Relaxed structures: Pca21 ZrO2(100) on Fm-3m BaTe(100)

1 cell of ZrO2(100) on 1 of BaTe(100), with [001] along [011]; the film is strained by −2.0% and −2.4% in the plane and +1.8% along its normal. The learned potential PET-MAD placed the film on the substrate, for up to three pairs of terminations. DFT then relaxed up to 6 Å on each side of the interface, with the rest of the substrate held and the rest of the film rigid, and the same atoms of each slab alone.

The interface (6 Ba, 28 O, 6 Te and 14 Zr atoms), relaxed in r2SCAN+rVV10:
54
Lattice="4.9642 0 0 0 4.9642 0 0 0 51.84" pbc="T T F"
Te 0.005 0.005 6.791
Ba 2.488 2.485 6.87
Ba 0.006 0.006 10.272
Te 2.486 2.489 10.292
Te 0 0 13.794
Ba 2.482 2.482 13.794
Ba 0 0 17.304
Te 2.482 2.482 17.304
Ba 2.478 2.467 20.785
Te 4.96 4.949 20.825
Te 2.464 2.448 24.236
Ba 4.958 4.935 24.378
O 4.051 1.191 26.742
O 1.056 3.794 26.822
Zr 2.55 2.463 27.343
Zr 0.061 0.029 28.035
O 3.371 3.841 28.49
O 1.512 1.381 28.726
O 3.967 1.24 29.482
O 0.867 3.995 29.799
Zr 2.621 0.017 30.344
Zr 0.122 2.373 30.716
O 3.306 3.34 31.251
O 1.399 1.015 31.705
O 3.867 1.011 32.052
O 0.781 3.312 32.545
Zr 2.635 2.357 33.064
Zr 0.152 0.062 33.408
O 3.261 4.072 33.927
O 1.387 1.422 34.492
O 3.87 1.423 34.664
O 0.779 4.073 35.228
Zr 2.635 0.061 35.745
Zr 0.153 2.358 36.093
O 3.266 3.314 36.613
O 1.396 1 37.174
O 3.879 0.999 37.347
O 0.781 3.312 37.91
Zr 2.635 2.357 38.429
Zr 0.152 0.062 38.774
O 3.261 4.072 39.292
O 1.383 1.419 39.81
O 3.865 1.407 40.094
O 0.832 4.044 40.56
Zr 2.609 0.053 41.131
Zr 0.142 2.385 41.448
O 3.397 3.417 42.053
O 1.375 1.068 42.424
O 3.859 1.082 42.92
O 0.993 3.45 43.213
Zr 2.56 2.398 43.903
Zr 0.137 0.012 44.098
O 3.692 3.728 44.874
O 1.404 1.188 45.065

The strained slab of Pca21 ZrO2(100) alone (28 O and 14 Zr atoms), relaxed in r2SCAN+rVV10:
42
Lattice="4.9642 0 0 0 4.9642 0 0 0 32" pbc="T T F"
O 3.864 1.229 6.858
O 1.175 3.649 7.052
Zr 2.595 2.407 7.812
Zr 0.05 0.019 8.01
O 3.453 3.924 8.705
O 1.358 1.329 8.99
O 3.834 1.343 9.496
O 0.884 3.964 9.869
Zr 2.598 0.027 10.467
Zr 0.101 2.362 10.786
O 3.286 3.332 11.354
O 1.358 1.009 11.821
O 3.837 0.994 12.108
O 0.754 3.308 12.626
Zr 2.607 2.352 13.145
Zr 0.125 0.058 13.489
O 3.234 4.067 14.008
O 1.36 1.417 14.573
O 3.843 1.419 14.745
O 0.752 4.068 15.309
Zr 2.607 0.056 15.826
Zr 0.126 2.353 16.174
O 3.239 3.309 16.694
O 1.368 0.995 17.255
O 3.851 0.994 17.428
O 0.754 3.308 17.991
Zr 2.607 2.352 18.51
Zr 0.125 0.058 18.855
O 3.234 4.067 19.373
O 1.355 1.414 19.892
O 3.838 1.403 20.175
O 0.805 4.039 20.641
Zr 2.582 0.049 21.212
Zr 0.115 2.38 21.529
O 3.369 3.412 22.134
O 1.348 1.064 22.505
O 3.831 1.077 23.001
O 0.966 3.445 23.294
Zr 2.533 2.394 23.984
Zr 0.109 0.007 24.179
O 3.664 3.723 24.955
O 1.377 1.183 25.146
